Relaxed point defects in Ga3AlN4 (Cm)

Each is one defect in a periodic cell, named by the atoms that it adds and removes. Nearby atoms may have rearranged, and its site needn't be the most stable one. Unless it was free, the lattice is the bulk crystal's, which may come from another functional.

Fe in place of one Ga atom (Al9FeGa26N36, charge -1, atomic moments summing to 3.7 μB), loosely relaxed in r2SCAN:
72
Lattice="0 -9.4907 0 9.0704 0 4.8358 -8.3997 -4.7454 4.8317" pbc="T T T"
Fe 0.02 -9.491 0.016
N -1.511 -9.49 1.343
N -1.463 -6.324 1.276
N -1.464 -3.165 1.277
Ga -1.311 -11.065 2.396
Ga -1.311 -7.913 2.396
Ga -1.304 -4.745 2.391
Ga -4.423 -11.077 2.814
Ga 1.411 -9.492 2.817
Ga -4.423 -7.907 2.815
Ga 1.396 -6.332 2.806
Ga -4.428 -4.746 2.816
Ga 1.396 -3.16 2.806
N 0.401 -4.746 3.349
N -5.42 -12.655 3.357
N 0.398 -11.075 3.356
N -5.424 -9.492 3.35
N 6.214 -9.492 3.356
N 0.399 -7.909 3.356
N -5.42 -6.328 3.359
N 6.213 -6.322 3.355
N 6.212 -3.171 3.355
N -2.716 -11.078 3.741
N 3.13 -9.488 3.742
N -2.716 -7.901 3.742
N 3.112 -6.324 3.724
N -2.709 -4.744 3.725
N 3.112 -3.162 3.724
Ga -2.58 -9.49 4.833
Ga 3.257 -7.905 4.834
Ga -2.575 -6.322 4.838
Ga 3.251 -4.743 4.831
Ga -2.575 -3.165 4.838
Ga 3.256 -1.58 4.832
Al -5.728 -12.666 5.232
Al 0.107 -11.074 5.222
Al -5.729 -9.491 5.219
Al 5.948 -9.491 5.236
Al 0.107 -7.909 5.223
Al -5.728 -6.314 5.234
Al 5.931 -6.328 5.225
Al 0.11 -4.746 5.22
Al 5.931 -3.163 5.225
N -6.653 -11.071 5.714
N -0.826 -9.491 5.719
N -6.653 -7.91 5.714
N 5 -7.906 5.723
N -0.823 -6.326 5.708
N 5 -4.746 5.722
N -0.822 -3.167 5.708
N 4.999 -1.586 5.722
N -6.565 -4.744 5.781
N -4.035 -12.645 6.11
N 1.789 -11.064 6.096
N -4.049 -9.489 6.108
N 1.789 -7.914 6.097
N -4.033 -6.332 6.112
N 1.789 -4.744 6.103
Ga -3.881 -11.07 7.226
Ga 1.939 -9.491 7.226
Ga -3.882 -7.908 7.225
Ga 1.943 -6.33 7.231
Ga -3.886 -4.742 7.224
Ga 1.943 -3.158 7.23
Ga -1.174 -12.655 7.647
Ga -1.176 -9.491 7.649
Ga -1.176 -6.329 7.647
N 0.534 -12.614 8.503
N 0.53 -6.366 8.503
N 0.538 -9.489 8.558
Ga 0.667 -11.092 9.647
Ga 0.667 -7.887 9.648

Fe in place of one Ga atom (Al9FeGa26N36, charge +1, atomic moments summing to 3.7 μB), loosely relaxed in r2SCAN:
72
Lattice="0 -9.4907 0 9.0704 0 4.8358 -8.3997 -4.7454 4.8317" pbc="T T T"
N -1.468 -9.495 1.279
N -1.463 -6.329 1.28
N -1.457 -3.163 1.28
Ga -1.3 -7.911 2.394
Ga 4.512 -6.318 2.417
Ga -1.298 -4.745 2.392
Ga -1.299 -1.587 2.399
Ga -4.428 -11.077 2.82
Ga 1.386 -9.483 2.786
Ga -4.423 -7.913 2.819
Ga 1.395 -6.323 2.811
Ga -4.427 -4.75 2.806
Ga 1.401 -3.166 2.809
N -5.422 -6.33 3.349
N -5.427 -12.659 3.352
N 0.415 -11.067 3.356
N -5.42 -9.495 3.353
N 0.409 -7.912 3.353
N 6.217 -6.339 3.356
N 0.401 -4.743 3.354
N 6.223 -3.181 3.357
N 6.173 -0.039 3.356
N -2.712 -11.088 3.742
N 3.163 -9.454 3.705
N -2.705 -7.92 3.727
N 3.109 -6.314 3.73
N -2.711 -4.754 3.722
N 3.117 -3.153 3.72
Ga -2.571 -9.497 4.837
Ga -2.552 -6.335 4.814
Ga 9.065 -6.327 4.835
Ga 3.253 -4.734 4.837
Ga -2.568 -3.187 4.825
Ga 3.269 -1.599 4.842
Ga 3.257 -7.868 4.856
Al -5.751 -12.657 5.209
Al 0.106 -11.07 5.221
Al -5.723 -9.493 5.218
Al 0.109 -7.919 5.221
Al -5.724 -6.323 5.21
Al 5.931 -6.328 5.232
Al 0.112 -4.752 5.221
Al 5.937 -3.169 5.229
Al 5.918 -9.496 5.252
N -6.653 -11.075 5.716
N -0.823 -9.497 5.721
N -6.641 -7.906 5.717
N 5 -7.909 5.726
N -0.82 -6.334 5.716
N -6.659 -4.75 5.707
N 5.001 -4.746 5.72
N -0.83 -3.172 5.721
N 5.001 -1.589 5.729
N -4.074 -12.685 6.133
N 1.791 -11.064 6.099
N -4.041 -9.497 6.108
N 1.786 -7.913 6.109
N -4.02 -6.307 6.112
N 1.786 -4.744 6.109
Ga 1.949 -9.49 7.235
Ga -3.871 -7.92 7.237
Ga 1.943 -6.326 7.229
Fe -3.885 -4.746 7.234
Ga 1.943 -3.168 7.223
Ga -1.189 -12.649 7.636
Ga -1.173 -9.502 7.644
Ga -1.178 -6.361 7.634
N 0.521 -12.66 8.55
N 0.54 -9.495 8.559
N 0.529 -6.329 8.552
Ga 0.673 -7.91 9.664
Ga 0.661 -4.754 9.661

Fe in place of one Ga atom (Al9FeGa26N36, charge +3, atomic moments summing to 1.9 μB), relaxed in r2SCAN:
72
Lattice="0 -9.4907 0 9.0704 0 4.8358 -8.3997 -4.7454 4.8317" pbc="T T T"
Ga 0.005 -6.281 0.054
Ga 0.006 -3.207 0.058
N -1.345 -9.495 1.178
N -1.467 -6.327 1.273
N -1.467 -3.163 1.274
Ga -1.28 -7.849 2.425
Ga -1.298 -4.746 2.413
Ga -1.28 -1.641 2.426
Ga -4.419 -11.059 2.805
Ga -4.418 -7.925 2.804
Ga 1.413 -6.317 2.826
Ga -4.405 -4.747 2.805
Ga 1.414 -3.174 2.826
Ga 1.359 -9.492 2.875
N -5.417 -12.656 3.342
N 6.2 -9.49 3.337
N -5.417 -6.329 3.342
N 0.403 -11.083 3.36
N -5.416 -9.492 3.356
N 0.403 -7.9 3.36
N 6.241 -6.335 3.358
N 0.404 -4.745 3.354
N 6.24 -3.157 3.357
N -2.698 -11.061 3.709
N 3.092 -9.489 3.716
N -2.7 -7.919 3.71
N 3.125 -6.327 3.734
N -2.703 -4.745 3.728
N 3.124 -3.159 3.734
Ga -2.567 -9.489 4.839
Ga 3.248 -7.902 4.834
Ga -2.582 -6.326 4.828
Ga 3.264 -4.744 4.824
Ga -2.581 -3.165 4.828
Ga 3.248 -1.585 4.833
Al -5.716 -12.599 5.186
Al 0.098 -11.07 5.24
Al -5.699 -9.492 5.22
Al 5.887 -9.492 5.181
Al 0.098 -7.912 5.239
Al -5.716 -6.383 5.186
Al 5.922 -6.325 5.223
Al 0.101 -4.746 5.217
Al 5.922 -3.166 5.224
N -6.794 -4.748 5.643
N -6.655 -11.066 5.72
N -0.822 -9.491 5.72
N -6.654 -7.917 5.72
N 5.013 -7.92 5.719
N -0.822 -6.325 5.734
N 5.001 -4.746 5.72
N -0.823 -3.166 5.731
N 5.01 -1.573 5.72
N -4.068 -12.658 6.097
N 1.777 -11.076 6.137
N -4.029 -9.49 6.114
N 1.775 -7.901 6.136
N -4.068 -6.321 6.098
N 1.777 -4.743 6.109
Ga -3.882 -11.071 7.229
Ga 1.96 -9.488 7.242
Ga -3.883 -7.908 7.228
Ga 2.006 -6.306 7.186
Ga -3.906 -4.744 7.213
Ga 2.003 -3.178 7.188
Ga -1.243 -12.665 7.613
Ga -1.184 -9.491 7.631
Ga -1.246 -6.315 7.615
N 0.535 -9.487 8.556
N 0.552 -12.78 8.65
N 0.554 -6.192 8.661
Fe 0.666 -14.231 9.66

Fe in place of one Ga atom (Al9FeGa26N36, charge -3, atomic moments summing to 2.3 μB), loosely relaxed in r2SCAN:
72
Lattice="0 -9.4907 0 9.0704 0 4.8358 -8.3997 -4.7454 4.8317" pbc="T T T"
Fe 0.051 -9.573 0.379
N -1.478 -6.305 1.274
N -1.483 -3.166 1.269
N -1.673 -9.436 1.355
Ga -1.239 -1.531 2.327
Ga -1.321 -7.897 2.389
Ga -1.309 -4.731 2.387
Ga 1.324 -9.512 2.712
Ga -4.395 -11.072 2.791
Ga -4.417 -7.911 2.793
Ga 1.389 -6.339 2.797
Ga -4.43 -4.746 2.812
Ga 1.399 -3.167 2.806
N -5.406 -12.64 3.332
N -5.414 -9.496 3.343
N 6.177 -9.496 3.333
N -5.415 -6.341 3.331
N 0.397 -4.753 3.347
N 0.409 -11.113 3.409
N 0.383 -7.9 3.365
N 6.224 -6.328 3.356
N 6.225 -3.168 3.353
N -2.68 -11.076 3.709
N 3.073 -9.489 3.714
N -2.719 -7.887 3.742
N 3.107 -6.319 3.711
N -2.71 -4.737 3.727
N 3.118 -3.166 3.715
Ga -2.552 -12.638 4.824
Ga 3.216 -11.065 4.816
Ga -2.565 -9.495 4.808
Ga 3.213 -7.913 4.81
Ga -2.559 -6.318 4.836
Ga 3.248 -4.743 4.829
Al -5.687 -12.649 5.201
Al 0.11 -11.087 5.25
Al -5.712 -9.497 5.212
Al 5.874 -9.481 5.195
Al 0.108 -7.91 5.229
Al -5.685 -6.338 5.203
Al 5.924 -6.327 5.217
Al 0.113 -4.747 5.221
Al 5.924 -3.159 5.215
N -6.635 -11.074 5.708
N -0.821 -9.495 5.727
N -6.624 -7.92 5.713
N 4.958 -7.89 5.695
N -0.817 -6.324 5.715
N -6.419 -4.747 5.725
N 4.998 -4.745 5.714
N -0.82 -3.178 5.729
N 4.97 -1.591 5.692
N -4.012 -12.624 6.096
N 1.785 -11.073 6.122
N -4.032 -9.49 6.098
N 1.781 -7.91 6.109
N -4.013 -6.348 6.103
N 1.789 -4.739 6.1
Ga -3.868 -11.067 7.226
Ga 1.934 -9.491 7.242
Ga -3.866 -7.912 7.224
Ga 1.918 -6.315 7.25
Ga -3.933 -4.741 7.201
Ga 1.916 -12.664 7.272
Ga -1.15 -12.683 7.681
Ga -1.156 -9.491 7.666
Ga -1.152 -6.308 7.668
N 0.537 -6.349 8.525
N 0.529 -12.646 8.551
N 0.549 -9.485 8.589
Ga 0.667 -11.115 9.649
Ga 0.674 -7.848 9.664

Fe in place of one Ga atom (Al9FeGa26N36, charge -2, atomic moments summing to 3 μB), loosely relaxed in r2SCAN:
72
Lattice="0 -9.4907 0 9.0704 0 4.8358 -8.3997 -4.7454 4.8317" pbc="T T T"
N -1.459 -9.488 1.276
N -1.467 -6.318 1.268
N -1.463 -3.165 1.274
Ga 4.496 -9.489 2.409
Ga -1.286 -7.903 2.406
Ga -1.294 -4.745 2.398
Ga -1.283 -1.579 2.409
Ga -4.416 -11.072 2.808
Fe 1.387 -9.488 2.801
Ga -4.418 -7.915 2.808
Ga 1.398 -6.338 2.816
Ga -4.425 -4.748 2.811
Ga 1.397 -3.162 2.819
N -5.414 -12.648 3.335
N -5.425 -9.494 3.348
N -5.417 -6.34 3.333
N 6.228 -9.495 3.355
N 0.364 -7.836 3.377
N 6.218 -6.327 3.353
N 0.401 -4.752 3.357
N 6.22 -3.169 3.355
N 0.365 -1.666 3.376
N -2.712 -11.069 3.731
N -2.714 -7.908 3.729
N 3.12 -6.325 3.731
N -2.708 -4.742 3.726
N 3.12 -3.164 3.731
N 3.178 -9.49 3.776
Ga -2.575 -12.652 4.836
Ga -8.396 -11.071 4.829
Ga 3.256 -11.062 4.832
Ga -2.572 -9.488 4.833
Ga -8.397 -7.906 4.83
Ga 3.25 -7.92 4.83
Ga -2.575 -6.326 4.834
Ga -8.381 -4.742 4.828
Ga 3.248 -4.744 4.831
Al -5.724 -12.67 5.211
Al 0.108 -11.083 5.208
Al -5.721 -9.491 5.218
Al 5.936 -9.494 5.222
Al 0.105 -7.908 5.209
Al -5.724 -6.314 5.212
Al 5.931 -6.328 5.222
Al 0.102 -4.747 5.22
Al 5.935 -3.166 5.226
N -6.631 -4.747 5.607
N -6.642 -11.073 5.71
N -0.822 -9.496 5.721
N -6.643 -7.911 5.711
N 5.015 -7.908 5.724
N -0.831 -6.325 5.731
N 5.002 -4.748 5.716
N -0.831 -3.173 5.732
N 5.02 -1.59 5.728
N -4.045 -12.652 6.106
N 1.78 -11.075 6.111
N -4.044 -9.488 6.107
N 1.779 -7.905 6.111
N -4.044 -6.324 6.104
N 1.78 -4.744 6.109
Ga -3.886 -11.074 7.226
Ga 1.942 -9.492 7.221
Ga -3.885 -7.902 7.227
Ga 1.942 -6.328 7.229
Ga 1.943 -3.161 7.231
Ga -1.176 -9.492 7.644
Ga -1.181 -12.66 7.651
Ga -1.179 -6.326 7.651
N 0.532 -12.643 8.552
N 0.54 -9.488 8.557
N 0.534 -6.333 8.553

Fe in place of one Ga atom (Al9FeGa26N36, atomic moments summing to 4.6 μB), relaxed in r2SCAN:
72
Lattice="0 -9.4907 0 9.0704 0 4.8358 -8.3997 -4.7454 4.8317" pbc="T T T"
N -1.463 -9.49 1.275
N -1.463 -6.326 1.275
N -1.464 -3.164 1.275
Ga -1.305 -7.907 2.394
Ga -1.302 -4.745 2.396
Ga -1.305 -1.582 2.394
Ga -4.423 -11.073 2.809
Fe 1.398 -9.492 2.806
Ga -4.422 -7.913 2.809
Ga 1.403 -6.325 2.809
Ga -4.423 -4.748 2.81
Ga 1.404 -3.168 2.809
N -5.419 -12.655 3.346
N -5.42 -6.332 3.345
N 0.393 -11.09 3.36
N -5.422 -9.493 3.35
N 6.223 -9.492 3.354
N 0.393 -7.895 3.359
N 6.225 -6.328 3.354
N 0.4 -4.747 3.354
N 6.225 -3.165 3.354
N -2.708 -11.071 3.725
N 3.12 -9.49 3.729
N -2.708 -7.909 3.726
N 3.117 -6.326 3.726
N -2.708 -4.745 3.725
N 3.117 -3.163 3.726
Ga -8.398 -11.071 4.83
Ga -2.575 -9.491 4.832
Ga 3.248 -7.904 4.835
Ga -2.573 -6.326 4.83
Ga 3.249 -4.744 4.833
Ga -2.573 -3.163 4.83
Ga 3.248 -1.585 4.836
Al -5.715 -12.652 5.216
Al 0.104 -11.075 5.227
Al -5.717 -9.492 5.219
Al 5.929 -9.491 5.223
Al 0.104 -7.91 5.227
Al -5.715 -6.331 5.215
Al 5.929 -6.328 5.223
Al 0.106 -4.747 5.223
Al 5.929 -3.165 5.222
N -6.647 -11.073 5.715
N -0.826 -9.493 5.72
N -6.647 -7.911 5.714
N 5.001 -7.911 5.719
N -0.826 -6.327 5.722
N -6.64 -4.746 5.693
N 5 -4.747 5.718
N -0.826 -3.168 5.722
N 5.001 -1.583 5.719
N -4.038 -12.652 6.107
N 1.783 -11.074 6.112
N -4.04 -9.49 6.109
N 1.783 -7.909 6.111
N -4.039 -6.328 6.107
N 1.784 -4.746 6.11
Ga -3.877 -11.072 7.228
Ga 1.944 -9.492 7.229
Ga -3.878 -7.908 7.227
Ga 1.944 -6.327 7.229
Ga -3.877 -4.744 7.221
Ga 1.944 -3.165 7.23
Ga -1.177 -12.655 7.647
Ga -1.176 -9.491 7.646
Ga -1.177 -6.328 7.647
N 0.539 -12.652 8.559
N 0.54 -9.49 8.559
N 0.539 -6.328 8.559
Ga 0.672 -7.909 9.666
Ga 0.672 -4.744 9.663

Fe in place of one Ga atom (Al9FeGa26N36, charge +2, atomic moments summing to 2.8 μB), loosely relaxed in r2SCAN:
72
Lattice="0 -9.4907 0 9.0704 0 4.8358 -8.3997 -4.7454 4.8317" pbc="T T T"
Ga -0.004 -6.322 0.002
N -1.483 -9.487 1.284
N -1.46 -6.327 1.283
N -1.462 -3.155 1.284
Ga -1.305 -7.902 2.402
Ga 4.519 -6.306 2.438
Ga -1.297 -4.741 2.386
Ga 4.516 -3.176 2.429
Ga -1.306 -1.581 2.401
Ga -4.435 -11.071 2.828
Ga 1.37 -9.491 2.772
Ga -4.436 -7.905 2.828
Ga 1.391 -6.322 2.811
Ga -4.435 -4.744 2.801
Ga 1.389 -3.166 2.809
N -5.428 -12.656 3.355
N 0.411 -11.064 3.356
N -5.423 -9.49 3.356
N 6.113 -9.472 3.355
N 0.414 -7.916 3.356
N -5.433 -6.322 3.35
N 6.216 -6.32 3.362
N 0.397 -4.744 3.353
N 6.213 -3.158 3.358
N 3.21 -9.482 3.67
N -2.717 -7.903 3.745
N 3.106 -6.325 3.725
N -2.716 -4.744 3.714
N 3.106 -3.156 3.722
N -2.719 -11.077 3.752
Ga -2.568 -9.486 4.843
Ga 9.041 -9.486 4.829
Ga -2.549 -6.308 4.803
Ga 3.25 -4.74 4.84
Ga -2.541 -3.182 4.804
Ga 9.063 -3.157 4.835
Ga 3.265 -7.861 4.864
Ga 3.268 -1.621 4.861
Al -5.765 -12.67 5.2
Al 0.108 -11.059 5.222
Al -5.73 -9.49 5.217
Al 0.106 -7.915 5.222
Al -5.767 -6.317 5.195
Al 5.932 -6.319 5.24
Al 0.114 -4.743 5.22
Al 5.932 -3.162 5.238
Al 5.9 -9.481 5.278
N -6.64 -11.081 5.72
N -0.826 -9.488 5.726
N -6.647 -7.903 5.718
N 4.993 -7.896 5.737
N -0.831 -6.322 5.717
N -6.679 -4.747 5.703
N 4.997 -4.74 5.718
N -0.827 -3.163 5.721
N 4.996 -1.582 5.735
N 1.792 -11.057 6.1
N -4.045 -9.49 6.113
N 1.786 -7.915 6.102
N -4.06 -6.239 6.132
N 1.784 -4.74 6.108
N -4.046 -12.746 6.151
Ga 1.946 -9.486 7.24
Ga 1.934 -6.32 7.224
Fe -3.882 -4.747 7.233
Ga 1.939 -3.164 7.225
Ga -1.181 -12.61 7.628
Ga -1.171 -9.485 7.646
Ga -1.189 -6.354 7.623
N 0.514 -12.651 8.548
N 0.508 -6.315 8.548
N 0.538 -9.485 8.564
